Relaxed structures from a DFT study of the step SiH2Cl2(g) → SiHCl2* + H* (at two bonded surface atoms (bare Ge and bare Ge)) on otherwise H-covered Si(110)

They can include metastable forms, forms that only their symmetry keeps from distorting, and reference structures, such as a clean host or a free molecule. Many lattices were held, and may come from another functional. Learned potentials proposed many of the starting structures, and made any amorphous part.

A slab (2 Cl, 2 Ge, 24 H and 59 Si atoms), relaxed in r2SCAN+rVV10 with the first 24 atoms held:
87
Lattice="11.5311 0 0 0 10.8716 0 0 0 22" pbc="T T F"
H 0 0.499 4.75
H 3.844 0.499 4.75
H 7.687 0.499 4.75
H 1.922 3.578 4.75
H 5.766 3.578 4.75
H 9.609 3.578 4.75
H 0 5.934 4.75
H 3.844 5.934 4.75
H 7.687 5.934 4.75
H 1.922 9.014 4.75
H 5.766 9.014 4.75
H 9.609 9.014 4.75
Si 0 1.359 5.967
Si 3.844 1.359 5.967
Si 7.687 1.359 5.967
Si 1.922 2.718 5.967
Si 5.766 2.718 5.967
Si 9.609 2.718 5.967
Si 0 6.795 5.967
Si 3.844 6.795 5.967
Si 7.687 6.795 5.967
Si 1.922 8.154 5.967
Si 5.766 8.154 5.967
Si 9.609 8.154 5.967
Si 0.002 0 7.875
Si 3.844 0.003 7.888
Si 7.685 -0.001 7.876
Si 1.925 4.075 7.88
Si 5.763 4.075 7.88
Si 9.609 4.078 7.875
Si 0.001 5.431 7.875
Si 3.844 5.435 7.879
Si 7.686 5.433 7.876
Si 1.923 9.516 7.875
Si 5.763 9.515 7.876
Si 9.61 9.517 7.875
Si 0.001 1.361 9.789
Si 3.843 1.354 9.823
Si 7.685 1.361 9.791
Si 1.925 2.716 9.8
Si 5.762 2.718 9.801
Si 9.608 2.714 9.787
Si 0 6.795 9.786
Si 3.842 6.796 9.797
Si 7.69 6.802 9.786
Si 1.92 8.152 9.786
Si 5.764 8.154 9.79
Si 9.613 8.155 9.788
Si 7.692 -0.001 11.705
Si 11.53 0.005 11.705
Si 1.922 4.08 11.715
Si 5.767 4.098 11.702
Si 9.607 4.075 11.698
Si 3.84 5.449 11.725
Si 7.693 5.441 11.698
Si 11.527 5.43 11.699
Si 1.911 9.505 11.706
Si 5.773 9.508 11.712
Si 9.612 9.511 11.706
Si 3.84 10.845 11.741
Si 7.734 1.344 13.623
Si 11.523 1.367 13.615
Si 1.884 2.736 13.638
Si 9.618 2.717 13.608
Si 3.84 6.823 13.638
Si 7.697 6.793 13.613
Si 11.518 6.786 13.609
Si 1.895 8.136 13.61
Si 5.783 8.139 13.616
Si 9.61 8.143 13.615
Ge 3.819 1.35 13.71
Ge 5.811 2.734 13.657
H 7.766 0.458 14.821
H 11.497 0.483 14.815
H 1.872 3.621 14.84
H 9.614 3.586 14.823
H 7.699 5.919 14.824
H 11.519 5.916 14.824
H 1.832 9.022 14.811
H 5.836 9.026 14.818
H 9.616 9.009 14.832
H 5.819 3.642 14.9
H 3.839 5.949 14.85
Si 3.823 0.293 15.863
H 3.788 9.692 15.921
Cl 5.509 0.87 16.887
Cl 2.194 0.962 16.924

A slab (2 Cl, 2 Ge, 24 H and 59 Si atoms), relaxed in rev-vdW-DF2 with the first 24 atoms held:
87
Lattice="11.5311 0 0 0 10.8716 0 0 0 22" pbc="T T F"
H 0 0.499 4.75
H 3.844 0.499 4.75
H 7.687 0.499 4.75
H 1.922 3.578 4.75
H 5.766 3.578 4.75
H 9.609 3.578 4.75
H 0 5.934 4.75
H 3.844 5.934 4.75
H 7.687 5.934 4.75
H 1.922 9.014 4.75
H 5.766 9.014 4.75
H 9.609 9.014 4.75
Si 0 1.359 5.967
Si 3.844 1.359 5.967
Si 7.687 1.359 5.967
Si 1.922 2.718 5.967
Si 5.766 2.718 5.967
Si 9.609 2.718 5.967
Si 0 6.795 5.967
Si 3.844 6.795 5.967
Si 7.687 6.795 5.967
Si 1.922 8.154 5.967
Si 5.766 8.154 5.967
Si 9.609 8.154 5.967
Si 0.002 0.003 7.888
Si 3.844 0.007 7.902
Si 7.685 0.002 7.89
Si 1.925 4.072 7.893
Si 5.763 4.071 7.893
Si 9.609 4.075 7.888
Si 0.002 5.434 7.888
Si 3.844 5.438 7.893
Si 7.686 5.436 7.889
Si 1.924 9.513 7.888
Si 5.763 9.512 7.89
Si 9.61 9.515 7.888
Si 0.001 1.359 9.814
Si 3.843 1.352 9.848
Si 7.685 1.358 9.817
Si 1.925 2.719 9.825
Si 5.762 2.72 9.828
Si 9.608 2.716 9.812
Si -0.001 6.793 9.811
Si 3.842 6.795 9.821
Si 7.691 6.8 9.81
Si 1.92 8.154 9.811
Si 5.765 8.156 9.816
Si 9.613 8.158 9.812
Si 7.693 0.004 11.745
Si 11.53 0.009 11.742
Si 5.767 4.097 11.741
Si 9.607 4.071 11.736
Si 7.694 5.446 11.736
Si 11.525 5.435 11.735
Si 1.909 9.5 11.744
Si 9.612 9.508 11.744
Si 1.921 4.078 11.75
Si 3.84 5.453 11.761
Si 5.775 9.503 11.751
Si 3.84 10.844 11.777
Si 7.735 1.338 13.683
Si 11.521 1.363 13.67
Si 1.879 2.745 13.693
Ge 5.812 2.745 13.721
Si 9.618 2.723 13.665
Si 3.838 6.817 13.693
Si 7.697 6.789 13.669
Si 11.515 6.78 13.664
Si 1.893 8.138 13.664
Si 5.782 8.141 13.672
Si 9.61 8.149 13.672
Ge 3.815 1.347 13.762
H 7.77 0.432 14.882
H 11.497 0.46 14.873
H 1.867 3.649 14.896
H 9.614 3.611 14.883
H 3.837 5.923 14.906
H 7.701 5.895 14.882
H 11.517 5.89 14.881
H 1.83 9.041 14.868
H 5.833 9.045 14.877
H 9.617 9.035 14.891
H 5.82 3.673 14.967
Si 3.818 0.279 15.928
H 3.779 9.665 16.004
Cl 5.521 0.866 16.956
Cl 2.184 0.968 17.003

A slab (2 Cl, 2 Ge, 24 H and 59 Si atoms), relaxed in PBEsol with the first 24 atoms held:
87
Lattice="11.5311 0 0 0 10.8716 0 0 0 22" pbc="T T F"
H 0 0.499 4.75
H 3.844 0.499 4.75
H 7.687 0.499 4.75
H 1.922 3.578 4.75
H 5.766 3.578 4.75
H 9.609 3.578 4.75
H 0 5.934 4.75
H 3.844 5.934 4.75
H 7.687 5.934 4.75
H 1.922 9.014 4.75
H 5.766 9.014 4.75
H 9.609 9.014 4.75
Si 0 1.359 5.967
Si 3.844 1.359 5.967
Si 7.687 1.359 5.967
Si 1.922 2.718 5.967
Si 5.766 2.718 5.967
Si 9.609 2.718 5.967
Si 0 6.795 5.967
Si 3.844 6.795 5.967
Si 7.687 6.795 5.967
Si 1.922 8.154 5.967
Si 5.766 8.154 5.967
Si 9.609 8.154 5.967
Si 0.002 0 7.876
Si 3.844 0.004 7.889
Si 7.685 0 7.878
Si 1.925 4.074 7.881
Si 5.763 4.074 7.881
Si 9.609 4.078 7.876
Si 0.001 5.432 7.876
Si 3.844 5.435 7.88
Si 7.686 5.433 7.877
Si 1.924 9.516 7.876
Si 5.763 9.515 7.877
Si 9.61 9.517 7.876
Si 0.001 1.361 9.791
Si 3.843 1.354 9.824
Si 7.685 1.36 9.793
Si 1.924 2.717 9.802
Si 5.762 2.718 9.804
Si 9.608 2.715 9.789
Si -0.001 6.795 9.788
Si 3.842 6.796 9.797
Si 7.69 6.802 9.788
Si 1.92 8.152 9.787
Si 5.764 8.154 9.791
Si 9.612 8.156 9.79
Si 7.692 0.001 11.709
Si 11.529 0.005 11.709
Si 1.922 4.08 11.717
Si 5.767 4.096 11.708
Si 9.607 4.076 11.702
Si 3.84 5.448 11.725
Si 7.692 5.443 11.702
Si 11.527 5.432 11.702
Si 1.91 9.504 11.708
Si 5.774 9.507 11.714
Si 9.612 9.511 11.709
Si 3.84 10.844 11.741
Si 7.732 1.345 13.63
Si 11.523 1.367 13.62
Si 1.885 2.735 13.642
Si 9.618 2.717 13.613
Si 3.84 6.82 13.637
Si 7.695 6.796 13.618
Si 11.518 6.788 13.615
Si 1.898 8.137 13.614
Si 5.779 8.141 13.62
Si 9.61 8.145 13.619
Ge 3.819 1.35 13.706
Ge 5.81 2.737 13.667
H 7.759 0.452 14.841
H 11.505 0.477 14.835
H 9.615 3.596 14.838
H 7.697 5.911 14.84
H 11.52 5.907 14.839
H 1.85 9.033 14.827
H 5.816 9.038 14.834
H 9.616 9.022 14.845
H 1.873 3.628 14.855
H 5.817 3.648 14.916
H 3.84 5.936 14.859
Si 3.82 0.287 15.858
H 3.774 9.669 15.919
Cl 5.514 0.855 16.887
Cl 2.194 0.971 16.926
